Relaxed structures: In(101) on Zr-ended CaZrO3(010) (orthorhombic perovskite structure)

The metal film is strained to fit the substrate, and the learned potential PET-MAD placed it. DFT then relaxed the substrate's upper half and the film's two nearest planes, with the rest of the film rigid.

The strained film alone (40 In atoms), relaxed in r2SCAN+rVV10:
40
Lattice="0 5.7553 0 -16.6943 0 0 0 0 36.1495" pbc="T T F"
In -16.238 1.374 22.645
In -12.888 1.409 22.644
In -7.888 4.22 22.632
In -14.536 4.254 22.64
In -11.213 4.254 22.643
In -1.195 4.302 22.593
In -9.566 1.326 22.667
In -6.205 1.345 22.665
In -2.855 1.379 22.673
In -4.505 4.215 22.704
In -14.514 2.347 25.298
In -11.152 2.334 25.315
In -7.781 2.3 25.31
In -4.501 2.295 25.34
In -1.139 2.369 25.322
In -16.158 5.216 25.303
In -12.817 5.217 25.328
In -9.482 5.18 25.318
In -6.158 5.153 25.296
In -2.798 5.222 25.327
In -14.499 0.29 27.912
In -11.16 0.29 27.912
In -7.821 0.29 27.912
In -4.483 0.29 27.912
In -1.144 0.29 27.912
In -16.169 3.168 27.912
In -12.83 3.168 27.912
In -9.491 3.168 27.912
In -6.152 3.168 27.912
In -2.813 3.168 27.912
In -16.331 1.156 30.611
In -12.992 1.156 30.611
In -9.653 1.156 30.611
In -6.314 1.156 30.611
In -2.975 1.156 30.611
In -14.661 4.034 30.611
In -11.322 4.034 30.611
In -7.984 4.034 30.611
In -4.645 4.034 30.611
In -1.306 4.034 30.611

The substrate's slab alone (24 Ca, 72 O and 24 Zr atoms), relaxed in r2SCAN+rVV10:
120
Lattice="0 5.7553 0 -16.6943 0 0 0 0 36.1495" pbc="T T F"
O -13.371 2.582 5.5
O -7.806 2.582 5.5
O -2.242 2.582 5.5
O -11.671 5.46 5.5
O -6.106 5.46 5.5
O -0.542 5.46 5.5
Ca -13.778 0.357 5.663
Ca -8.213 0.357 5.663
Ca -2.648 0.357 5.663
Ca -11.264 3.235 5.663
Ca -5.7 3.235 5.663
Ca -0.135 3.235 5.663
O -15.654 1.773 7.01
O -10.09 1.773 7.01
O -4.525 1.773 7.01
O -14.953 4.651 7.01
O -9.388 4.651 7.01
O -3.823 4.651 7.01
Zr -16.676 0.017 7.43
Zr -11.111 0.017 7.43
Zr -5.546 0.017 7.43
Zr -13.931 2.894 7.43
Zr -8.366 2.894 7.43
Zr -2.801 2.894 7.43
O -12.873 1.076 7.862
O -7.308 1.076 7.862
O -1.744 1.076 7.862
O -12.169 3.954 7.862
O -6.604 3.954 7.862
O -1.04 3.954 7.862
O -16.095 0.243 9.471
O -10.53 0.243 9.471
O -4.966 0.243 9.471
Ca -11.198 2.574 9.476
Ca -5.633 2.574 9.476
Ca -0.068 2.574 9.476
O -14.512 3.121 9.471
O -8.947 3.121 9.471
O -3.382 3.121 9.471
Ca -13.844 5.451 9.476
Ca -8.279 5.451 9.476
Ca -2.714 5.451 9.476
O -12.815 1.15 11
O -7.251 1.15 11
O -1.686 1.15 11
O -12.226 4.028 11
O -6.661 4.028 11
O -1.097 4.028 11
Zr -13.915 2.876 11.458
Zr -8.351 2.876 11.458
Zr -2.786 2.876 11.458
Zr -16.691 5.753 11.459
Zr -11.126 5.753 11.459
Zr -5.561 5.753 11.459
O -15.599 1.729 11.929
O -10.034 1.729 11.929
O -4.469 1.729 11.929
O -15.007 4.607 11.929
O -9.443 4.607 11.929
O -3.878 4.607 11.929
Ca -13.988 0.3 13.466
Ca -8.423 0.3 13.466
Ca -2.859 0.3 13.466
O -13.307 2.635 13.466
O -7.742 2.635 13.466
O -2.177 2.635 13.466
Ca -16.618 3.178 13.466
Ca -11.053 3.178 13.466
Ca -5.488 3.178 13.466
O -11.734 5.513 13.466
O -6.17 5.513 13.466
O -0.605 5.513 13.466
O -15.566 1.696 14.967
O -10.001 1.696 14.967
O -4.437 1.696 14.967
O -15.04 4.574 14.967
O -9.476 4.574 14.967
O -3.911 4.574 14.967
Zr -11.132 0.015 15.444
Zr -5.567 0.015 15.444
Zr -0.002 0.015 15.444
Zr -13.91 2.892 15.444
Zr -8.345 2.892 15.444
Zr -2.78 2.892 15.444
O -12.795 1.172 15.947
O -7.23 1.172 15.947
O -1.665 1.172 15.947
O -12.247 4.049 15.948
O -6.682 4.049 15.948
O -1.117 4.049 15.948
O -16.06 0.221 17.46
O -10.495 0.221 17.46
O -4.93 0.221 17.46
O -14.546 3.099 17.46
O -8.982 3.099 17.46
O -3.417 3.099 17.46
Ca -11.286 2.624 17.583
Ca -5.721 2.624 17.583
Ca -0.157 2.624 17.583
Ca -13.755 5.502 17.583
Ca -8.19 5.502 17.583
Ca -2.625 5.502 17.583
O -12.711 1.303 19.013
O -7.146 1.303 19.013
O -1.581 1.303 19.013
O -12.33 4.181 19.013
O -6.766 4.181 19.013
O -1.201 4.181 19.013
Zr -14.04 2.866 19.369
Zr -8.476 2.866 19.369
Zr -2.911 2.866 19.369
Zr -16.565 5.743 19.369
Zr -11.001 5.743 19.369
Zr -5.436 5.743 19.369
O -15.621 1.756 19.832
O -10.056 1.756 19.832
O -4.491 1.756 19.832
O -14.985 4.634 19.832
O -9.42 4.634 19.832
O -3.855 4.634 19.832

The strained film alone (40 In atoms), relaxed in r2SCAN+rVV10:
40
Lattice="0 5.7553 0 -16.6943 0 0 0 0 36.1495" pbc="T T F"
In -15.885 1.066 22.162
In -12.546 1.066 22.162
In -9.207 1.066 22.162
In -5.868 1.066 22.162
In -2.529 1.066 22.162
In -14.215 3.944 22.162
In -10.877 3.944 22.162
In -7.538 3.944 22.162
In -4.199 3.944 22.162
In -0.86 3.944 22.162
In -14.266 2.018 24.823
In -10.927 2.018 24.823
In -7.588 2.018 24.823
In -4.249 2.018 24.823
In -0.91 2.018 24.823
In -15.935 4.895 24.823
In -12.596 4.895 24.823
In -9.257 4.895 24.823
In -5.919 4.895 24.823
In -2.58 4.895 24.823
In -16.097 2.849 27.434
In -12.758 2.849 27.434
In -9.419 2.849 27.434
In -6.08 2.849 27.434
In -2.742 2.849 27.434
In -14.428 5.727 27.434
In -11.089 5.727 27.434
In -7.75 5.727 27.434
In -4.411 5.727 27.434
In -1.072 5.727 27.434
In -16.259 0.838 30.134
In -12.92 0.838 30.134
In -9.581 0.838 30.134
In -6.243 0.838 30.134
In -2.904 0.838 30.134
In -14.59 3.715 30.134
In -11.251 3.715 30.134
In -7.912 3.715 30.134
In -4.573 3.715 30.134
In -1.234 3.715 30.134
